Relaxed surfaces of InGa3N4 (P-43m)

Miller indices refer to the conventional cell with roughly a = 4.7 Å. A slab's termination, or an adsorbate's site, needn't be the most stable one. Unless it was free, the lattice is the bulk crystal's, which may come from another functional.

A (110) slab (18 Ga, 6 In and 24 N atoms), relaxed in RPBE:
48
Lattice="6.6619 0 0 0 9.4214 0 0 0 24.3329" pbc="T T F"
N 5.859 3.85 7.287
N 5.859 8.561 7.287
Ga 6.354 2.128 7.73
Ga 6.354 6.838 7.73
In 3.376 0.089 8.613
In 3.376 4.8 8.613
N 1.395 1.183 8.756
N 1.395 5.893 8.756
N 5.125 1.242 8.998
Ga 6.558 4.554 8.96
N 5.125 5.952 8.998
Ga 6.558 9.265 8.96
Ga 1.641 2.31 10.463
N 6.632 3.374 10.512
N 3.26 3.511 10.484
Ga 1.641 7.021 10.463
N 6.632 8.084 10.512
N 3.26 8.221 10.484
Ga 4.905 2.374 10.555
Ga 4.905 7.084 10.555
In 6.625 0.036 12.166
N 1.741 1.241 12.166
N 4.816 1.222 12.166
Ga 3.259 4.694 12.166
In 6.625 4.746 12.166
N 4.816 5.933 12.166
N 1.741 5.952 12.166
Ga 3.259 9.404 12.166
Ga 4.905 2.374 13.778
N 6.632 3.374 13.821
N 3.26 3.511 13.849
Ga 4.905 7.084 13.778
N 6.632 8.084 13.821
N 3.26 8.221 13.849
Ga 1.641 2.31 13.87
Ga 1.641 7.021 13.87
N 5.125 1.242 15.335
N 5.125 5.952 15.335
Ga 6.558 4.554 15.372
Ga 6.558 9.265 15.372
N 1.395 1.183 15.577
N 1.395 5.893 15.577
In 3.376 0.089 15.719
In 3.376 4.8 15.719
Ga 6.354 2.128 16.603
Ga 6.354 6.838 16.603
N 5.859 3.85 17.046
N 5.859 8.561 17.046

A (110) slab with H added as an adsorbate (18 Ga, 1 H, 6 In and 24 N atoms), relaxed in RPBE with the first 30 atoms held:
49
Lattice="6.6619 0 0 0 9.4214 0 0 0 24.3329" pbc="T T F"
N 5.859 3.85 6.037
N 5.859 8.561 6.037
Ga 6.354 2.128 6.48
Ga 6.354 6.838 6.48
In 3.376 0.089 7.363
In 3.376 4.8 7.363
N 1.395 1.183 7.506
N 1.395 5.893 7.506
N 5.125 1.242 7.748
Ga 6.558 4.554 7.71
N 5.125 5.952 7.748
Ga 6.558 9.265 7.71
Ga 1.641 2.31 9.213
N 3.26 3.511 9.234
Ga 1.641 7.021 9.213
N 3.26 8.221 9.234
Ga 4.905 2.374 9.305
N 6.632 3.374 9.262
Ga 4.905 7.084 9.305
N 6.632 8.084 9.262
In 6.625 0.036 10.916
N 1.741 1.241 10.916
N 4.816 1.222 10.916
Ga 3.259 4.694 10.916
In 6.625 4.746 10.916
N 4.816 5.933 10.916
N 1.741 5.952 10.916
Ga 3.259 9.404 10.916
N 3.26 3.511 12.599
N 3.26 8.221 12.599
Ga 4.859 2.311 12.537
Ga 4.922 7.114 12.524
Ga 1.614 2.357 12.592
N 6.566 3.353 12.554
Ga 1.677 7.004 12.604
N 0.006 8.101 12.614
Ga 6.539 4.565 14.046
N 5.049 1.105 14.144
N 5.204 6.088 14.134
Ga 6.61 9.303 14.132
N 1.281 1.348 14.333
N 1.484 5.767 14.31
In 3.153 0.112 14.469
In 3.55 4.729 14.536
Ga 6.186 2.201 15.289
Ga 0.007 6.736 15.287
N 5.62 3.914 15.688
N 6.562 8.458 15.934
H 0.752 8.707 16.451

A (110) slab (18 Ga, 6 In and 24 N atoms), relaxed in RPBE with the first 30 atoms held:
48
Lattice="6.6619 0 0 0 9.4214 0 0 0 24.3329" pbc="T T F"
N 5.859 3.85 6.037
N 5.859 8.561 6.037
Ga 6.354 2.128 6.48
Ga 6.354 6.838 6.48
In 3.376 0.089 7.363
In 3.376 4.8 7.363
N 1.395 1.183 7.506
N 1.395 5.893 7.506
N 5.125 1.242 7.748
Ga 6.558 4.554 7.71
N 5.125 5.952 7.748
Ga 6.558 9.265 7.71
Ga 1.641 2.31 9.213
N 3.26 3.511 9.234
Ga 1.641 7.021 9.213
N 3.26 8.221 9.234
Ga 4.905 2.374 9.305
N 6.632 3.374 9.262
Ga 4.905 7.084 9.305
N 6.632 8.084 9.262
In 6.625 0.036 10.916
N 1.741 1.241 10.916
N 4.816 1.222 10.916
Ga 3.259 4.694 10.916
In 6.625 4.746 10.916
N 4.816 5.933 10.916
N 1.741 5.952 10.916
Ga 3.259 9.404 10.916
N 3.26 3.511 12.599
N 3.26 8.221 12.599
Ga 4.819 2.27 12.577
Ga 1.582 2.423 12.57
N 6.5 3.382 12.557
Ga 1.705 6.993 12.578
Ga 4.943 7.122 12.57
N 0.022 8.092 12.559
Ga 6.554 4.589 14.091
Ga 6.627 9.299 14.093
N 4.929 0.945 14.238
N 1.201 1.479 14.235
N 1.594 5.657 14.23
N 5.323 6.192 14.243
In 2.873 0.018 14.544
In 3.65 4.729 14.544
Ga 6.135 2.144 15.231
Ga 0.389 6.854 15.229
N 5.556 3.848 15.632
N 0.971 8.557 15.631

A (210) slab (24 Ga, 8 In and 32 N atoms), relaxed in RPBE:
64
Lattice="9.4214 0 0 0 10.5334 0 0 0 22.7667" pbc="T T F"
In 9.03 10.206 7.151
N 5.898 7.203 7.419
N 1.426 7.036 7.505
Ga 2.575 5.645 7.601
N 3.538 1.496 7.707
N 8.223 1.55 7.77
Ga 6.829 8.571 8.284
Ga 4.554 2.855 8.414
Ga 9.157 2.996 8.468
Ga 2.268 8.431 8.567
N 3.633 4.611 8.676
N 8.22 4.6 8.758
N 1.202 9.984 8.795
N 5.876 10.097 8.943
In 9.329 6.337 9.077
In 5.024 6.367 9.127
Ga 2.406 1.011 9.184
Ga 7.044 1.05 9.226
N 1.299 2.668 9.66
N 5.987 2.7 9.706
N 8.187 8.032 9.783
N 3.578 7.93 9.882
Ga 7.105 4.249 10.32
Ga 2.33 4.221 10.358
Ga 4.712 9.512 10.382
Ga 9.407 9.493 10.371
N 3.449 0.442 10.834
N 1.236 5.796 10.834
N 8.194 0.444 10.882
N 5.996 5.788 10.955
In 0.028 2.125 11.376
In 4.738 2.089 11.391
Ga 2.396 7.317 11.401
Ga 7.106 7.429 11.365
N 1.285 8.959 11.812
N 3.483 3.769 11.885
N 8.16 3.771 11.933
N 5.946 8.95 11.933
Ga 0.002 5.234 12.385
Ga 4.697 5.254 12.396
Ga 2.395 10.497 12.447
Ga 7.041 10.526 12.409
N 8.288 6.816 12.885
N 3.476 6.715 12.984
N 1.277 1.513 13.061
N 6.009 1.546 13.107
Ga 2.334 3.163 13.541
Ga 7.116 3.202 13.583
In 0.314 8.38 13.639
In 4.618 8.41 13.689
N 1.165 4.65 13.824
N 5.912 4.763 13.972
N 3.509 10.147 14.009
N 8.343 10.135 14.09
Ga 6.979 6.315 14.2
Ga 4.446 1.218 14.298
Ga 9.265 1.358 14.353
Ga 2.118 6.175 14.482
N 3.513 2.663 14.997
N 8.249 2.718 15.059
Ga 7.286 9.102 15.165
N 1.188 7.544 15.348
N 6.136 7.711 15.262
In 4.32 4.541 15.616

A (210) slab with H added as an adsorbate (24 Ga, 1 H, 8 In and 32 N atoms), relaxed in RPBE with the first 38 atoms held:
65
Lattice="9.4214 0 0 0 10.5334 0 0 0 22.7667" pbc="T T F"
In 9.03 10.206 5.901
N 5.898 7.203 6.169
N 1.426 7.036 6.255
Ga 2.575 5.645 6.351
N 3.538 1.496 6.457
N 8.223 1.55 6.52
Ga 6.829 8.571 7.034
Ga 4.554 2.855 7.164
Ga 9.157 2.996 7.218
Ga 2.268 8.431 7.317
N 3.633 4.611 7.426
N 8.22 4.6 7.508
N 1.202 9.984 7.545
N 5.876 10.097 7.693
In 9.329 6.337 7.827
Ga 2.406 1.011 7.934
In 5.024 6.367 7.877
Ga 7.044 1.05 7.976
N 1.299 2.668 8.41
N 5.987 2.7 8.456
N 8.187 8.032 8.533
N 3.578 7.93 8.632
Ga 2.33 4.221 9.108
Ga 7.105 4.249 9.07
Ga 4.712 9.512 9.132
Ga 9.407 9.493 9.121
N 3.449 0.442 9.584
N 8.194 0.444 9.632
N 1.236 5.796 9.584
N 5.996 5.788 9.705
In 0.028 2.125 10.126
In 4.738 2.089 10.141
Ga 7.106 7.429 10.115
Ga 2.396 7.317 10.151
N 3.483 3.769 10.635
N 1.285 8.959 10.562
N 8.16 3.771 10.683
N 5.946 8.95 10.683
Ga 0.008 5.226 11.139
Ga 4.701 5.249 11.147
Ga 7.035 0 11.152
Ga 2.395 10.5 11.205
N 8.283 6.81 11.649
N 3.486 6.72 11.727
N 1.276 1.523 11.814
N 6.002 1.539 11.856
Ga 2.327 3.183 12.298
Ga 7.107 3.201 12.336
In 0.258 8.371 12.351
In 4.622 8.423 12.416
N 1.175 4.695 12.587
N 5.905 4.757 12.725
N 3.483 10.134 12.792
N 8.342 10.137 12.845
Ga 4.429 1.21 13.047
Ga 6.956 6.313 12.952
Ga 9.262 1.373 13.099
Ga 2.21 6.152 13.264
N 3.524 2.669 13.736
N 8.228 2.707 13.819
Ga 7.248 9.127 13.905
N 6.124 7.72 14.014
N 1.233 7.576 14.056
In 4.28 4.564 14.362
H 1.877 8.315 14.374

A (210) slab with H added as an adsorbate (24 Ga, 1 H, 8 In and 32 N atoms), relaxed in RPBE with the first 38 atoms held:
65
Lattice="9.4214 0 0 0 10.5334 0 0 0 22.7667" pbc="T T F"
In 9.03 10.206 5.901
N 5.898 7.203 6.169
N 1.426 7.036 6.255
Ga 2.575 5.645 6.351
N 3.538 1.496 6.457
N 8.223 1.55 6.52
Ga 6.829 8.571 7.034
Ga 4.554 2.855 7.164
Ga 9.157 2.996 7.218
Ga 2.268 8.431 7.317
N 3.633 4.611 7.426
N 8.22 4.6 7.508
N 1.202 9.984 7.545
N 5.876 10.097 7.693
In 9.329 6.337 7.827
Ga 2.406 1.011 7.934
In 5.024 6.367 7.877
Ga 7.044 1.05 7.976
N 1.299 2.668 8.41
N 5.987 2.7 8.456
N 8.187 8.032 8.533
N 3.578 7.93 8.632
Ga 2.33 4.221 9.108
Ga 7.105 4.249 9.07
Ga 4.712 9.512 9.132
Ga 9.407 9.493 9.121
N 3.449 0.442 9.584
N 8.194 0.444 9.632
N 1.236 5.796 9.584
N 5.996 5.788 9.705
In 0.028 2.125 10.126
In 4.738 2.089 10.141
Ga 7.106 7.429 10.115
Ga 2.396 7.317 10.151
N 3.483 3.769 10.635
N 1.285 8.959 10.562
N 8.16 3.771 10.683
N 5.946 8.95 10.683
Ga 7.033 0.001 11.143
Ga 0.012 5.226 11.143
Ga 4.701 5.246 11.142
Ga 2.396 10.505 11.198
N 8.286 6.815 11.647
N 3.484 6.722 11.721
N 1.272 1.516 11.814
N 6.015 1.549 11.851
Ga 2.331 3.167 12.299
Ga 7.115 3.205 12.334
In 0.276 8.385 12.369
In 4.604 8.425 12.432
N 1.17 4.666 12.591
N 5.905 4.758 12.722
N 8.344 10.14 12.842
N 3.51 10.16 12.756
Ga 6.951 6.318 12.937
Ga 4.449 1.223 13.041
Ga 9.263 1.376 13.105
Ga 2.228 6.131 13.219
N 3.527 2.665 13.743
N 8.224 2.707 13.829
Ga 7.214 9.149 13.875
N 1.439 7.67 13.992
N 6.126 7.717 14.016
In 4.295 4.551 14.37
H 0.813 7.352 14.746

A (110) slab (12 Ga, 4 In and 16 N atoms), relaxed in r2SCAN with the first 16 atoms held:
32
Lattice="4.6196 0 0 0 6.5332 0 0 0 25.8637" pbc="T T F"
N 1.219 3.267 10.437
Ga 2.31 1.633 10.527
Ga 2.31 4.9 10.527
N 1.219 0 10.618
Ga 0 0 12.161
N 3.401 1.543 12.161
In 0 3.267 12.161
N 3.401 4.991 12.161
N 1.219 0 13.703
Ga 2.31 1.633 13.794
Ga 2.31 4.9 13.794
N 1.219 3.267 13.884
In 0 0 15.427
N 3.401 1.724 15.427
Ga 0 3.267 15.427
N 3.401 4.809 15.427
N 1.405 0 7.152
N 1.153 3.267 7.285
Ga 2.11 1.682 7.488
Ga 2.11 4.852 7.488
In 0.011 0 8.799
N 3.431 1.735 8.899
Ga 4.619 3.267 8.859
N 3.431 4.798 8.899
N 1.225 3.267 17.005
Ga 2.31 1.649 17.095
Ga 2.31 4.884 17.095
N 1.244 0 17.188
Ga 4.388 0 18.445
In 4.48 3.267 18.646
N 3.405 1.537 18.691
N 3.405 4.996 18.691

A (110) slab (24 Ga, 8 In and 32 N atoms), relaxed in r2SCAN:
64
Lattice="6.5332 0 0 0 9.2393 0 0 0 27.4063" pbc="T T F"
N 0.976 3.801 7.399
N 0.976 8.421 7.399
Ga 0.385 2.107 7.771
Ga 0.385 6.727 7.771
In 3.113 4.615 8.509
In 3.113 9.235 8.509
N 5.143 1.157 8.671
N 5.143 5.777 8.671
Ga 0.087 4.503 8.978
Ga 0.087 9.123 8.978
N 1.502 1.23 9.056
N 1.502 5.85 9.056
Ga 4.891 2.257 10.352
N 3.313 3.452 10.386
Ga 4.891 6.877 10.352
N 3.313 8.072 10.386
N 6.527 3.312 10.474
N 6.527 7.932 10.474
Ga 1.703 2.346 10.559
Ga 1.703 6.966 10.559
N 4.813 1.224 12.023
Ga 3.303 4.615 12.005
N 4.813 5.844 12.023
Ga 3.303 9.235 12.005
In 0.013 0.021 12.125
N 1.768 1.212 12.142
In 0.013 4.641 12.125
N 1.768 5.831 12.142
N 3.292 3.4 13.559
N 3.292 8.019 13.559
Ga 4.924 2.313 13.653
Ga 4.924 6.933 13.653
Ga 1.657 2.313 13.753
N 0.025 3.4 13.848
Ga 1.657 6.933 13.753
N 0.025 8.019 13.848
In 3.28 0.021 15.282
N 5.035 1.212 15.264
In 3.28 4.641 15.282
N 5.035 5.831 15.264
N 1.546 1.224 15.384
Ga 0.036 4.615 15.401
N 1.546 5.844 15.384
Ga 0.036 9.235 15.401
Ga 4.97 2.346 16.848
Ga 4.97 6.966 16.848
N 3.26 3.312 16.933
N 3.26 7.932 16.933
N 0.046 3.452 17.02
N 0.046 8.072 17.02
Ga 1.624 2.257 17.054
Ga 1.624 6.877 17.054
N 4.769 1.23 18.351
Ga 3.354 4.503 18.429
N 4.769 5.85 18.351
Ga 3.354 9.123 18.429
N 1.877 1.157 18.735
N 1.877 5.777 18.735
In 6.379 4.615 18.898
In 6.379 9.235 18.898
Ga 3.651 2.107 19.635
Ga 3.651 6.727 19.635
N 4.243 3.801 20.007
N 4.243 8.421 20.007

A (110) slab (18 Ga, 6 In and 24 N atoms), relaxed in r2SCAN with the first 16 atoms held:
48
Lattice="4.6196 0 0 0 6.5332 0 0 0 32.3968" pbc="T T F"
N 1.219 0 13.703
Ga 2.31 1.633 13.794
Ga 2.31 4.9 13.794
N 1.219 3.267 13.884
In 0 0 15.427
N 3.401 1.724 15.427
Ga 0 3.267 15.427
N 3.401 4.809 15.427
N 1.219 3.267 16.97
Ga 2.31 1.633 17.06
Ga 2.31 4.9 17.06
N 1.219 0 17.151
Ga 0 0 18.694
N 3.401 1.543 18.694
In 0 3.267 18.694
N 3.401 4.991 18.694
N 1.416 0 7.146
N 1.149 3.267 7.288
Ga 2.11 1.685 7.498
Ga 2.11 4.848 7.498
In 4.619 0 8.768
N 3.429 1.736 8.91
Ga 4.618 3.267 8.864
N 3.429 4.797 8.91
N 1.238 3.267 10.428
N 1.2 0 10.584
Ga 2.309 1.621 10.55
Ga 2.309 4.912 10.55
Ga 0.008 0 12.145
In 0.003 3.267 12.149
N 3.402 1.536 12.165
N 3.402 4.997 12.165
N 1.227 0 20.231
Ga 2.314 1.636 20.33
Ga 2.314 4.897 20.33
N 1.219 3.267 20.432
In 0.005 0 21.951
N 3.394 1.726 21.959
Ga 4.613 3.267 21.969
N 3.394 4.807 21.959
N 1.22 3.267 23.544
Ga 2.306 1.649 23.629
Ga 2.306 4.884 23.629
N 1.24 0 23.718
Ga 4.384 0 24.975
N 3.401 1.536 25.224
In 4.474 3.267 25.184
N 3.401 4.997 25.224
